Relaxed structures: R-3m CuFeO2(01-12) on P4/nmm SrHCl(001)

2 cells of CuFeO2(01-12) on 4 of SrHCl(001), with [2-1-10] along [110]; the film is strained by −3.7% and −3.8% in the plane and +5.4% along its normal. The learned potential PET-MAD placed the film on the substrate, for up to three pairs of terminations. DFT then relaxed up to 6 Å on each side of the interface, with the rest of the substrate held and the rest of the film rigid, and the same atoms of each slab alone.

The interface (24 Cl, 36 Cu, 36 Fe, 24 H, 72 O and 24 Sr atoms), relaxed in r2SCAN+rVV10:
216
Lattice="4.0846 4.0846 0 -8.1691 8.1691 0 0 0 56" pbc="T T F"
Cl -2.04 4.09 6.589
Cl 2.045 4.09 6.589
Cl -6.124 8.174 6.589
Cl -2.04 8.174 6.589
Sr 0.003 2.046 7.702
Sr -4.081 6.13 7.702
Sr 0.003 6.13 7.702
Sr -4.081 10.215 7.702
H 0.001 0.001 9.107
H -2.044 2.044 9.105
H 2.04 2.044 9.105
H -4.084 4.086 9.107
H 0.001 4.086 9.107
H -6.129 6.129 9.105
H -2.044 6.129 9.105
H -4.084 8.17 9.107
Sr -2.043 4.087 10.501
Sr 2.041 4.087 10.501
Sr -6.128 8.171 10.501
Sr -2.043 8.171 10.501
Cl 0 2.042 11.553
Cl -4.085 6.127 11.553
Cl 0 6.127 11.553
Cl -4.085 10.211 11.553
Cl -2.042 4.085 13.61
Cl 2.042 4.085 13.61
Cl -6.127 8.169 13.61
Cl -2.042 8.169 13.61
Sr 0 2.042 14.644
Sr -4.085 6.127 14.644
Sr 0 6.127 14.644
Sr -4.085 10.211 14.644
H 0 0 16.052
H -2.042 2.042 16.052
H 2.042 2.042 16.052
H -4.085 4.085 16.052
H 0 4.085 16.052
H -6.127 6.127 16.052
H -2.042 6.127 16.052
H -4.085 8.169 16.052
Sr -2.042 4.085 17.461
Sr 2.042 4.085 17.461
Sr -6.127 8.169 17.461
Sr -2.042 8.169 17.461
Cl 0 2.042 18.495
Cl -4.085 6.127 18.495
Cl 0 6.127 18.495
Cl -4.085 10.211 18.495
Cl -2.042 4.085 20.552
Cl 2.042 4.085 20.552
Cl -6.127 8.169 20.552
Cl -2.042 8.169 20.552
Sr -0.005 2.047 21.546
Sr -4.09 6.132 21.547
Sr 0.007 6.119 21.629
Sr -4.077 10.204 21.629
H 0.011 0.042 22.992
H 1.999 2.032 22.992
H -1.995 2.055 22.962
H -0.013 4.036 22.962
H -4.075 4.126 22.993
H -6.08 6.139 22.963
H -2.086 6.116 22.993
H -4.097 8.121 22.963
Sr 2.051 4.075 24.305
Sr -2.034 8.16 24.307
Sr -2.078 4.119 24.452
Sr -6.163 8.205 24.452
Cl 0.088 6.037 25.194
Cl -3.997 10.123 25.194
Cl -0.125 2.163 25.553
Cl -4.21 6.249 25.554
O -3.868 3.875 27.542
O -1.839 5.903 27.542
O -7.952 7.959 27.544
O -5.924 9.987 27.543
Fe 0.441 1.594 28.144
Fe -3.643 5.679 28.143
Fe 2.576 3.544 28.286
Cu -0.64 4.756 28.254
Cu 1.364 6.76 28.254
Fe -1.508 7.628 28.287
Cu -4.724 8.841 28.255
Cu -2.721 10.844 28.255
O 0.59 3.526 28.731
O 2.594 5.531 28.731
O -3.494 7.61 28.731
O -1.49 9.615 28.731
O 0.794 1.242 30.113
O -3.29 5.327 30.113
O 2.854 3.267 30.189
O -1.231 7.352 30.189
Fe -1.092 1.103 30.725
Fe 0.933 3.128 30.726
Cu -2.097 4.133 30.721
Fe -5.176 5.188 30.725
Fe -3.152 7.213 30.726
Cu -6.182 8.218 30.72
Cu -0.039 6.161 30.775
Cu -4.123 10.245 30.774
O -0.919 2.953 31.378
O 1.144 4.975 31.387
O -5.003 7.037 31.378
O -2.941 9.06 31.387
O -0.629 0.641 32.702
O 1.408 2.677 32.702
O -4.713 4.725 32.702
O -2.677 6.761 32.702
Fe -0.471 2.523 33.348
Cu -3.532 3.546 33.346
Fe 1.572 4.565 33.348
Cu -1.489 5.588 33.346
Fe -4.555 6.607 33.348
Cu -7.616 7.631 33.346
Fe -2.513 8.65 33.348
Cu -5.574 9.673 33.346
O -0.309 4.297 33.894
O 1.733 6.339 33.894
O -4.394 8.381 33.894
O -2.351 10.424 33.894
O -0.122 2.283 35.424
O 1.92 4.325 35.424
O -4.207 6.367 35.424
O -2.165 8.409 35.424
Fe -2.003 2.013 35.971
Fe 0.04 4.055 35.971
Cu -3.022 5.078 35.969
Fe -6.087 6.097 35.971
Cu -0.979 7.121 35.969
Fe -4.045 8.14 35.971
Cu -7.106 9.163 35.969
Cu -5.064 11.205 35.969
O -1.841 3.787 36.517
O 0.201 5.829 36.517
O -5.926 7.871 36.517
O -3.884 9.914 36.517
O -1.655 1.773 38.047
O 0.388 3.815 38.047
O -5.739 5.857 38.047
O -3.697 7.899 38.047
Cu -0.469 0.484 38.592
Cu 1.573 2.526 38.592
Fe -1.493 3.545 38.595
Cu -4.554 4.568 38.592
Fe 0.55 5.587 38.595
Cu -2.512 6.611 38.592
Fe -5.577 7.63 38.595
Fe -3.535 9.672 38.595
O -1.331 5.319 39.14
O 0.711 7.361 39.14
O -5.416 9.403 39.14
O -3.374 11.446 39.14
O -1.145 3.305 40.671
O 0.898 5.347 40.671
O -5.229 7.389 40.671
O -3.187 9.432 40.671
Cu 0.041 2.016 41.216
Fe -3.025 3.035 41.218
Cu 2.083 4.058 41.216
Fe -0.983 5.077 41.218
Cu -4.044 6.101 41.216
Fe -7.11 7.12 41.218
Cu -2.002 8.143 41.216
Fe -5.067 9.162 41.218
O -2.864 4.809 41.763
O -0.821 6.851 41.763
O -6.948 8.893 41.763
O -4.906 10.936 41.763
O -2.677 2.795 43.294
O -0.635 4.837 43.294
O -6.761 6.879 43.294
O -4.719 8.922 43.294
Cu -1.492 1.506 43.839
Cu 0.551 3.548 43.839
Fe -2.515 4.567 43.841
Cu -5.576 5.591 43.839
Fe -0.473 6.61 43.841
Cu -3.534 7.633 43.839
Fe -6.6 8.652 43.841
Fe -4.557 10.694 43.841
O 1.731 2.257 44.387
O 3.773 4.299 44.387
O -2.354 6.341 44.387
O -0.311 8.383 44.387
O -2.153 4.151 45.774
O -0.111 6.193 45.774
O -6.237 8.235 45.774
O -4.195 10.277 45.774
Cu -0.929 2.925 46.315
Cu 1.113 4.968 46.315
Cu -5.013 7.009 46.315
Cu -2.971 9.052 46.315
Fe -1.932 5.967 46.38
Fe 0.11 8.009 46.38
Fe -6.016 10.052 46.38
Fe -3.974 12.094 46.38
O 0.286 1.704 46.894
O 2.328 3.746 46.894
O -3.798 5.788 46.895
O -1.756 7.83 46.895
O -1.6 5.636 48.359
O 0.442 7.678 48.359
O -5.684 9.72 48.359
O -3.642 11.762 48.359
Fe 0.537 1.456 48.818
Fe 2.579 3.498 48.818
Fe -3.548 5.539 48.819
Fe -1.506 7.582 48.819
Cu -0.344 4.382 48.851
Cu 1.698 6.424 48.851
Cu -4.429 8.466 48.852
Cu -2.387 10.508 48.852
O 0.872 3.163 49.505
O 2.914 5.205 49.505
O -3.213 7.246 49.504
O -1.171 9.289 49.504

The strained slab of R-3m CuFeO2(01-12) alone (36 Cu, 36 Fe and 72 O atoms), relaxed in r2SCAN+rVV10:
144
Lattice="4.0846 4.0846 0 -8.1691 8.1691 0 0 0 35.84" pbc="T T F"
O -1.834 5.907 6.893
O 0.208 7.949 6.893
O -5.919 9.991 6.893
O -3.876 12.034 6.894
Fe 0.508 1.522 7.587
Fe 2.551 3.564 7.588
Cu -0.659 4.732 7.593
Fe -3.576 5.606 7.587
Cu 1.383 6.774 7.593
Fe -1.534 7.649 7.587
Cu -4.744 8.816 7.593
Cu -2.701 10.859 7.594
O 0.571 3.501 8.069
O 2.613 5.543 8.069
O -3.514 7.585 8.069
O -1.472 9.628 8.069
O 0.793 1.234 9.515
O 2.835 3.277 9.515
O -3.292 5.319 9.514
O -1.25 7.361 9.514
Fe 0.922 3.145 10.066
Cu -2.107 4.133 10.129
Fe 2.965 5.187 10.066
Cu -0.065 6.176 10.129
Fe -3.162 7.23 10.066
Cu -6.192 8.218 10.129
Fe -1.12 9.272 10.066
Cu -4.149 10.26 10.129
O -0.922 2.944 10.73
O 1.12 4.987 10.73
O -5.007 7.029 10.73
O -2.965 9.071 10.73
O 1.397 2.676 12.041
O 3.439 4.719 12.041
O -2.688 6.761 12.041
O -0.645 8.803 12.041
Fe -0.486 2.518 12.68
Fe 1.557 4.561 12.68
Cu -1.504 5.584 12.677
Fe -4.57 6.603 12.68
Cu 0.538 7.626 12.677
Fe -2.528 8.645 12.68
Cu -5.589 9.668 12.677
Cu -3.547 11.71 12.677
O -0.324 4.292 13.225
O 1.718 6.334 13.225
O -4.409 8.377 13.225
O -2.366 10.419 13.225
O -0.138 2.278 14.756
O 1.905 4.32 14.756
O -4.222 6.363 14.756
O -2.18 8.405 14.756
Fe 0.024 4.051 15.303
Cu -3.037 5.074 15.301
Fe 2.066 6.093 15.303
Cu -0.995 7.116 15.301
Fe -4.06 8.135 15.303
Cu -7.121 9.158 15.301
Fe -2.018 10.177 15.303
Cu -5.079 11.2 15.301
O -1.856 3.782 15.848
O 0.186 5.824 15.848
O -5.941 7.867 15.848
O -3.899 9.909 15.848
O -1.67 1.768 17.379
O 0.372 3.81 17.379
O -5.754 5.853 17.379
O -3.712 7.895 17.379
Cu 1.558 2.521 17.924
Fe -1.508 3.54 17.926
Cu 3.6 4.564 17.924
Fe 0.534 5.583 17.926
Cu -2.527 6.606 17.924
Fe -5.593 7.625 17.926
Cu -0.485 8.648 17.924
Fe -3.55 9.667 17.926
O -1.346 5.314 18.472
O 0.696 7.357 18.472
O -5.431 9.399 18.472
O -3.389 11.441 18.472
O -1.16 3.3 20.002
O 0.882 5.343 20.002
O -5.244 7.385 20.002
O -3.202 9.427 20.002
Cu 0.026 2.011 20.547
Cu 2.068 4.054 20.547
Fe -0.998 5.073 20.549
Cu -4.059 6.096 20.547
Fe 1.044 7.115 20.549
Cu -2.017 8.138 20.547
Fe -5.083 9.157 20.549
Fe -3.04 11.2 20.549
O -2.879 4.804 21.095
O -0.836 6.847 21.095
O -6.963 8.889 21.095
O -4.921 10.931 21.095
O -2.692 2.79 22.625
O -0.65 4.833 22.625
O -6.777 6.875 22.625
O -4.734 8.917 22.625
Cu 0.536 3.544 23.17
Fe -2.53 4.563 23.173
Cu 2.578 5.586 23.17
Fe -0.488 6.605 23.173
Cu -3.549 7.628 23.17
Fe -6.615 8.647 23.173
Cu -1.507 9.671 23.17
Fe -4.573 10.69 23.173
O 1.716 2.252 23.718
O 3.758 4.294 23.718
O -2.369 6.337 23.718
O -0.326 8.379 23.718
O -2.168 4.146 25.105
O -0.126 6.189 25.105
O -6.252 8.23 25.105
O -4.21 10.273 25.105
Cu -0.944 2.921 25.647
Cu 1.098 4.963 25.647
Cu -5.028 7.005 25.646
Cu -2.986 9.047 25.646
Fe -1.947 5.963 25.712
Fe 0.095 8.005 25.712
Fe -6.031 10.047 25.712
Fe -3.989 12.089 25.712
O 0.271 1.699 26.226
O 2.313 3.741 26.226
O -3.814 5.783 26.226
O -1.771 7.825 26.226
O -1.615 5.631 27.69
O 0.427 7.673 27.69
O -5.7 9.715 27.691
O -3.657 11.757 27.691
Fe 0.522 1.451 28.15
Fe 2.564 3.493 28.15
Cu -0.359 4.378 28.183
Fe -3.563 5.535 28.15
Cu 1.683 6.42 28.183
Fe -1.521 7.577 28.15
Cu -4.444 8.461 28.184
Cu -2.402 10.504 28.184
O 0.857 3.158 28.836
O 2.899 5.2 28.836
O -3.228 7.242 28.836
O -1.186 9.284 28.836
